Relaxed surfaces of FeSb2 (Pnnm)

Miller indices refer to the conventional cell with roughly a = 5.8 Å, b = 6.5 Å, c = 3.2 Å. A slab's termination, or an adsorbate's site, needn't be the most stable one. Unless it was free, the lattice is the bulk crystal's, which may come from another functional.

A (101) slab (32 Fe and 64 Sb atoms), relaxed in r2SCAN:
96
Lattice="6.5168 0 0 0 26.5735 0 0 0 24.2724" pbc="T T F"
Sb 4.198 9.525 7.145
Sb 5.635 12.866 7.122
Sb 4.198 22.812 7.145
Sb 5.635 26.153 7.122
Sb 4.218 2.904 7.163
Sb 5.598 6.215 7.239
Sb 4.218 16.191 7.163
Sb 5.598 19.502 7.239
Fe 6.472 1.855 7.896
Fe 3.328 5.191 7.891
Fe 6.483 8.528 7.859
Fe 3.36 11.842 7.932
Fe 6.472 15.142 7.896
Fe 3.328 18.478 7.891
Fe 6.483 21.814 7.859
Fe 3.36 25.129 7.932
Sb 0.923 4.183 8.096
Sb 2.381 7.531 8.141
Sb 0.923 17.47 8.096
Sb 2.381 20.817 8.141
Sb 2.402 0.922 8.25
Sb 2.402 14.209 8.25
Sb 0.884 10.892 8.281
Sb 0.884 24.179 8.281
Sb 5.552 1.044 10.122
Sb 4.216 4.419 10.136
Sb 5.577 7.751 10.133
Sb 5.552 14.331 10.122
Sb 4.216 17.706 10.136
Sb 5.577 21.038 10.133
Sb 4.23 11.071 10.187
Sb 4.23 24.358 10.187
Fe 0.027 3.454 10.574
Fe 3.228 6.788 10.629
Fe 0.027 16.74 10.574
Fe 3.228 20.075 10.629
Fe 3.261 0.157 10.706
Fe 0.038 10.13 10.725
Fe 3.261 13.444 10.706
Fe 0.038 23.417 10.725
Sb 2.344 2.472 11.192
Sb 0.908 5.793 11.241
Sb 2.344 15.759 11.192
Sb 0.908 19.079 11.241
Sb 2.345 9.124 11.279
Sb 0.972 12.492 11.252
Sb 2.345 22.411 11.279
Sb 0.972 25.779 11.252
Sb 5.604 2.866 12.994
Sb 4.166 6.197 13.031
Sb 4.23 12.785 13.021
Sb 5.604 16.153 12.994
Sb 4.166 19.484 13.031
Sb 4.23 26.072 13.021
Sb 5.602 9.518 13.08
Sb 5.602 22.805 13.08
Fe 3.296 1.859 13.547
Fe 3.296 15.146 13.547
Fe 6.486 5.202 13.643
Fe 0.003 11.833 13.566
Fe 6.486 18.489 13.643
Fe 0.003 25.12 13.566
Fe 3.285 8.536 13.699
Fe 3.285 21.823 13.699
Sb 0.972 0.919 14.085
Sb 2.318 4.239 14.14
Sb 0.958 7.571 14.137
Sb 0.972 14.205 14.085
Sb 2.318 17.525 14.14
Sb 0.958 20.858 14.137
Sb 2.294 10.946 14.15
Sb 2.294 24.232 14.15
Sb 4.143 1.098 15.991
Sb 5.661 11.068 16.023
Sb 4.143 14.385 15.991
Sb 5.661 24.354 16.023
Sb 5.64 4.459 16.131
Sb 5.64 17.746 16.131
Sb 4.181 7.807 16.176
Sb 4.181 21.094 16.176
Fe 0.101 0.148 16.34
Fe 0.101 13.435 16.34
Fe 3.224 3.462 16.413
Fe 0.07 6.799 16.381
Fe 3.213 10.135 16.376
Fe 3.224 16.749 16.413
Fe 0.07 20.086 16.381
Fe 3.213 23.422 16.376
Sb 2.339 5.775 17.033
Sb 2.339 19.062 17.033
Sb 0.94 2.465 17.128
Sb 0.959 9.086 17.11
Sb 0.94 15.752 17.128
Sb 0.959 22.372 17.11
Sb 2.377 12.411 17.15
Sb 2.377 25.698 17.15
